Relaxed structures: P63/mcm Hf5Al3N(0001) on P63/mmc Ru(0001)

1 cell of Hf5Al3N(0001) on 9 of Ru(0001), with [2-1-10] along [11-20]; the film is strained by +0.8% and +0.8% in the plane and −0.9% along its normal. The learned potential PET-MAD placed the film on the substrate, for up to three pairs of terminations. DFT then relaxed up to 6 Å on each side of the interface, with the rest of the substrate held and the rest of the film rigid, and the same atoms of each slab alone.

The interface (15 Al, 25 Hf, 5 N and 54 Ru atoms), relaxed in r2SCAN+rVV10:
99
Lattice="8.0975 0 0 -4.0488 7.0126 0 0 0 38.4" pbc="T T F"
Ru 0.001 1.557 6.662
Ru 2.7 1.557 6.662
Ru 5.399 1.557 6.662
Ru -1.349 3.895 6.662
Ru 1.35 3.895 6.662
Ru 4.05 3.895 6.662
Ru -2.698 6.232 6.662
Ru 0.001 6.232 6.662
Ru 2.7 6.232 6.662
Ru 1.35 0.779 8.715
Ru 4.049 0.779 8.715
Ru 6.748 0.779 8.715
Ru 0 3.117 8.715
Ru 2.699 3.117 8.715
Ru 5.399 3.117 8.715
Ru -1.349 5.455 8.715
Ru 1.35 5.455 8.715
Ru 4.049 5.455 8.715
Ru -0.001 1.557 10.866
Ru 2.699 1.557 10.866
Ru 5.398 1.557 10.866
Ru -1.35 3.895 10.866
Ru 1.349 3.895 10.866
Ru 4.048 3.895 10.866
Ru -2.7 6.232 10.866
Ru -0.001 6.232 10.866
Ru 2.699 6.232 10.866
Ru 1.388 0.763 13.025
Ru 4.08 0.753 13.024
Ru 6.786 0.769 13.023
Ru 0.034 3.104 13.025
Ru 2.724 3.099 13.027
Ru 5.421 3.107 13.017
Ru -1.324 5.429 13.024
Ru 1.38 5.433 13.024
Ru 4.075 5.443 13.021
Ru 0.049 1.567 15.133
Ru 2.736 1.556 15.135
Ru 5.418 1.553 15.099
Ru -1.337 3.869 15.134
Ru 1.367 3.887 15.113
Ru 4.034 3.908 15.133
Ru -2.684 6.225 15.116
Ru 0.012 6.186 15.134
Ru 2.701 6.241 15.128
Ru 1.464 0.711 17.21
Ru 4.162 0.691 17.2
Ru 6.786 0.871 17.191
Ru 5.297 3.085 17.195
Ru -1.421 5.402 17.203
Ru 4.056 5.544 17.202
Ru 0.041 3.137 17.282
Ru 2.663 3.122 17.284
Ru 1.38 5.414 17.282
Al 0.445 1.556 19.252
Al 3.789 4.298 19.269
Al -0.228 5.82 19.267
Hf 3.501 1.591 19.505
Hf -1.743 3.166 19.511
Hf 2.24 6.93 19.521
Hf 1.333 3.882 20.32
Hf -2.711 6.236 20.293
N 5.376 1.556 20.672
Al 2.059 1.546 21.97
Al -1.055 4.434 21.962
Al 2.99 5.688 21.969
Hf -0.875 1.551 22.073
Hf 4.465 3.154 22.073
Hf 0.399 6.967 22.073
N 5.381 1.554 23.402
Hf 1.331 3.886 23.354
Hf -2.723 6.225 23.355
Al 0.537 1.557 24.79
Hf 3.551 1.559 24.788
Hf -1.8 3.127 24.79
Al 3.751 4.367 24.79
Al -0.292 5.746 24.787
Hf 2.242 6.982 24.788
N 5.38 1.551 26.184
Hf 1.331 3.891 26.185
Hf -2.716 6.227 26.183
Hf -0.889 1.552 27.56
Al 2.113 1.552 27.603
Hf 4.467 3.134 27.557
Al -1.084 4.378 27.606
Al 2.966 5.734 27.605
Hf 0.419 6.981 27.556
N 5.378 1.549 28.841
Hf 1.332 3.888 29.027
Hf -2.713 6.228 29.026
Hf 6.274 0.008 30.36
Al 0.612 1.551 30.382
Hf 3.603 1.55 30.359
Hf 6.271 3.089 30.358
Al 3.72 4.431 30.373
Al -0.333 5.679 30.386
N 5.378 1.55 31.382
Hf 1.335 3.893 31.772
Hf -2.725 6.226 31.772

The strained slab of P63/mcm Hf5Al3N(0001) alone (15 Al, 25 Hf and 5 N atoms), relaxed in r2SCAN+rVV10:
45
Lattice="8.0975 0 0 -4.0488 7.0126 0 0 0 25.92" pbc="T T F"
Al 0.542 1.556 6.574
Al 3.777 4.369 6.601
Al -0.276 5.751 6.614
Hf 3.558 1.552 6.994
Hf -1.769 3.166 6.997
Hf 2.268 6.974 6.99
Hf 1.355 3.875 7.861
Hf -2.709 6.242 7.863
N 5.402 1.559 8.097
Al -1.042 4.425 9.434
Al 3.001 5.712 9.441
Al 2.104 1.556 9.453
Hf -0.848 1.564 9.574
Hf 4.485 3.161 9.576
Hf 0.43 6.973 9.585
Hf 1.356 3.898 10.847
Hf -2.699 6.232 10.849
N 5.404 1.561 10.887
Al 0.558 1.564 12.293
Hf 3.573 1.566 12.291
Hf -1.778 3.133 12.293
Al 3.773 4.374 12.293
Al -0.27 5.753 12.29
Hf 2.264 6.988 12.29
N 5.401 1.557 13.687
Hf 1.352 3.897 13.688
Hf -2.694 6.233 13.687
Hf -0.867 1.558 15.063
Al 2.135 1.558 15.106
Hf 4.489 3.141 15.06
Al -1.063 4.385 15.109
Al 2.988 5.74 15.108
Hf 0.44 6.987 15.059
N 5.399 1.556 16.344
Hf 1.354 3.895 16.53
Hf -2.691 6.234 16.529
Hf 6.295 0.014 17.863
Al 0.634 1.558 17.885
Hf 3.625 1.557 17.862
Hf 6.293 3.095 17.861
Al 3.742 4.437 17.876
Al -0.311 5.685 17.889
N 5.4 1.556 18.885
Hf 1.357 3.899 19.275
Hf -2.704 6.233 19.276

The interface (15 Al, 25 Hf, 5 N and 54 Ru atoms), relaxed in r2SCAN+rVV10:
99
Lattice="8.0975 0 0 -4.0488 7.0126 0 0 0 38.4" pbc="T T F"
Ru 0.001 1.557 6.796
Ru 2.7 1.557 6.796
Ru 5.399 1.557 6.796
Ru -1.349 3.895 6.796
Ru 1.35 3.895 6.796
Ru 4.05 3.895 6.796
Ru -2.698 6.232 6.796
Ru 0.001 6.232 6.796
Ru 2.7 6.232 6.796
Ru 1.35 0.779 8.849
Ru 4.049 0.779 8.849
Ru 6.748 0.779 8.849
Ru 0 3.117 8.849
Ru 2.699 3.117 8.849
Ru 5.399 3.117 8.849
Ru -1.349 5.455 8.849
Ru 1.35 5.455 8.849
Ru 4.049 5.455 8.849
Ru -0.001 1.557 11
Ru 2.699 1.557 11
Ru 5.398 1.557 11
Ru -1.35 3.895 11
Ru 1.349 3.895 11
Ru 4.048 3.895 11
Ru -2.7 6.232 11
Ru -0.001 6.232 11
Ru 2.699 6.232 11
Ru 1.372 0.763 13.133
Ru 6.774 0.763 13.141
Ru 0.026 3.088 13.137
Ru 2.721 3.091 13.147
Ru -1.323 5.447 13.143
Ru 1.378 5.449 13.147
Ru 4.066 0.768 13.153
Ru 5.428 3.09 13.153
Ru 4.08 5.447 13.169
Ru 0.012 1.535 15.249
Ru -1.349 3.921 15.223
Ru 1.377 3.937 15.218
Ru 2.725 1.529 15.259
Ru 5.379 1.523 15.274
Ru 4.052 3.874 15.273
Ru -2.648 6.208 15.27
Ru 0.023 6.234 15.254
Ru 2.699 6.194 15.263
Ru 0.028 3.257 17.231
Ru 1.415 0.724 17.335
Ru 6.697 0.705 17.333
Ru 5.54 3.046 17.303
Ru 2.579 3.065 17.301
Ru 4.104 5.493 17.344
Ru -1.346 5.446 17.48
Ru 4.019 0.829 17.613
Ru 1.418 5.475 17.757
N -0.112 6.229 18.968
Hf -0.025 1.815 19.172
Hf 4.064 3.662 19.168
Al 3.207 6.235 19.752
Hf 4.936 0.767 20.317
Hf -1.9 6.238 20.296
Hf 0.843 4.647 20.363
Al 2.338 2.078 20.677
Al -1.731 3.356 20.736
Hf -0.108 1.219 21.749
Hf 3.921 4.227 21.754
N -0.057 6.225 21.766
Al 5.612 2.088 23.083
Al 1.557 3.342 23.083
Hf 3.097 0.767 23.172
Hf -0.955 4.666 23.192
Hf 1.77 6.224 23.152
Al -3.279 6.224 23.352
Hf -0.059 1.545 24.557
Hf 3.989 3.883 24.559
N -0.062 6.219 24.558
Hf 4.906 0.782 25.954
Al 2.36 2.022 25.954
Al -1.683 3.401 25.951
Hf 0.851 4.637 25.952
Hf -1.889 6.227 25.952
Al 3.194 6.225 25.954
N -0.061 6.22 27.339
Hf -0.061 1.549 27.383
Hf 3.99 3.882 27.383
Hf 3.075 0.794 28.696
Hf -0.975 4.633 28.698
Hf 1.771 6.22 28.7
Al 5.64 2.067 28.834
Al 1.593 3.359 28.832
Al -3.363 6.223 28.831
N -0.06 6.218 30.13
Hf -0.06 1.545 30.377
Hf 3.992 3.884 30.373
Hf 4.914 0.807 31.328
Hf 0.865 4.624 31.326
Hf -1.903 6.222 31.328
Al 2.378 2.002 31.583
Al -1.67 3.427 31.587
Al 3.17 6.22 31.591

The strained slab of P63/mcm Hf5Al3N(0001) alone (15 Al, 25 Hf and 5 N atoms), relaxed in r2SCAN+rVV10:
45
Lattice="8.0975 0 0 -4.0488 7.0126 0 0 0 25.92" pbc="T T F"
Hf -0.173 1.558 6.627
Hf 3.846 3.896 6.626
N -0.176 6.256 7.062
Al 2.2 2.098 7.992
Al -1.842 3.369 7.968
Al 3.135 6.233 7.972
Hf 4.757 0.774 8.081
Hf 0.703 4.691 8.066
Hf -1.967 6.233 8.07
Hf -0.187 1.538 9.382
Hf 3.849 3.899 9.384
N -0.193 6.222 9.585
Al 5.489 2.042 10.822
Al 1.431 3.402 10.812
Al -3.446 6.22 10.82
Hf 2.953 0.787 10.86
Hf -1.099 4.654 10.858
Hf 1.623 6.228 10.857
Hf -0.188 1.556 12.239
Hf 3.86 3.894 12.24
N -0.191 6.23 12.239
Hf 4.777 0.793 13.636
Al 2.231 2.034 13.635
Al -1.812 3.412 13.632
Hf 0.722 4.648 13.633
Hf -2.018 6.238 13.633
Al 3.065 6.236 13.635
N -0.19 6.231 15.02
Hf -0.189 1.56 15.065
Hf 3.862 3.893 15.064
Hf 2.946 0.805 16.378
Hf -1.103 4.644 16.379
Hf 1.643 6.231 16.381
Al 5.512 2.079 16.515
Al 1.464 3.37 16.513
Al -3.491 6.234 16.512
N -0.188 6.229 17.811
Hf -0.188 1.556 18.058
Hf 3.863 3.895 18.054
Hf 4.785 0.818 19.009
Hf 0.736 4.635 19.008
Hf -2.032 6.233 19.009
Al 2.249 2.013 19.264
Al -1.799 3.438 19.268
Al 3.041 6.231 19.272
